Relaxed structures: I4/mmm In(110) on Fm-3m PtSn2(111)

5 cells of In(110) on 3 of PtSn2(111), with [1-10] along [10-1]; the film is strained by +0.5% and −2.4% in the plane and +2.4% along its normal. The learned potential PET-MAD placed the film on the substrate, for up to three pairs of terminations. DFT then relaxed up to 6 Å on each side of the interface, with the rest of the substrate held and the rest of the film rigid, and the same atoms of each slab alone.

The interface (In25Pt12Sn24), relaxed in r2SCAN+rVV10:
61
Lattice="4.5643 0 0 -2.2822 11.8585 0 0 0 38.4" pbc="T T F"
Sn -0.001 2.623 6.641
Sn 2.281 6.576 6.641
Sn -0.001 10.529 6.641
Pt 2.283 3.944 7.744
Pt 0 7.897 7.744
Pt 2.283 11.85 7.744
Sn 2.284 1.31 8.524
Sn 0.002 5.263 8.524
Sn 2.284 9.216 8.524
Sn 2.282 3.951 10.451
Sn -0.001 7.904 10.451
Sn 2.282 11.857 10.451
Pt 2.282 1.318 11.367
Pt 0 5.27 11.367
Pt 2.282 9.223 11.367
Sn 0 2.635 12.299
Sn 2.282 6.588 12.299
Sn 0 10.541 12.299
Sn 2.282 1.318 14.162
Sn 0 5.27 14.162
Sn 2.282 9.223 14.162
Pt 0.015 2.633 15.09
Pt 2.291 6.588 15.11
Pt -0.016 10.531 15.1
Sn 4.54 0 16.024
Sn 2.304 3.97 16.037
Sn 0.016 7.89 16.052
Sn 0.054 2.658 17.886
Sn -0.054 10.486 17.904
Sn 2.305 6.603 17.958
Pt 2.257 11.85 18.733
Pt 2.362 3.965 18.756
Pt -0.008 7.883 18.795
Sn 2.301 1.286 19.707
Sn 0.158 5.271 19.899
Sn 2.096 9.307 19.928
In 0.156 0.333 21.616
In 2.836 3.566 21.567
In -0.615 7.775 21.656
In 0.278 10.445 22.663
In 1.637 6.081 22.788
In 0.566 2.787 23.412
In 2.792 1.256 24.716
In -0.817 5.178 24.651
In -1.895 10.689 24.688
In 0.627 8.162 24.797
In 0.79 1.04 27.12
In 3.072 3.412 27.12
In 0.79 5.784 27.12
In -1.492 8.156 27.12
In 0.79 10.527 27.12
In 3.072 1.035 29.476
In 0.79 3.406 29.476
In 3.072 5.778 29.476
In 0.79 8.15 29.476
In -1.492 10.521 29.476
In 0.79 1.04 31.853
In 3.073 3.411 31.853
In 0.79 5.783 31.853
In -1.492 8.155 31.853
In 0.79 10.526 31.853

The strained slab of I4/mmm In(110) alone (In25), relaxed in r2SCAN+rVV10:
25
Lattice="4.5643 0 0 -2.2822 11.8585 0 0 0 23.04" pbc="T T F"
In 0.813 0.973 6.725
In 3.095 3.345 6.725
In 0.813 5.716 6.725
In -1.47 8.088 6.725
In 0.813 10.46 6.725
In 3.095 0.972 9.089
In 0.812 3.343 9.089
In 3.095 5.715 9.089
In 0.812 8.087 9.089
In -1.47 10.458 9.089
In 0.813 0.972 11.52
In 3.095 3.343 11.52
In 0.813 5.715 11.52
In -1.469 8.087 11.52
In 0.813 10.459 11.52
In 3.095 0.966 13.876
In 0.813 3.338 13.876
In 3.095 5.709 13.876
In 0.813 8.081 13.876
In -1.47 10.453 13.876
In 0.813 0.971 16.253
In 3.095 3.342 16.253
In 0.813 5.714 16.253
In -1.469 8.086 16.253
In 0.813 10.457 16.253
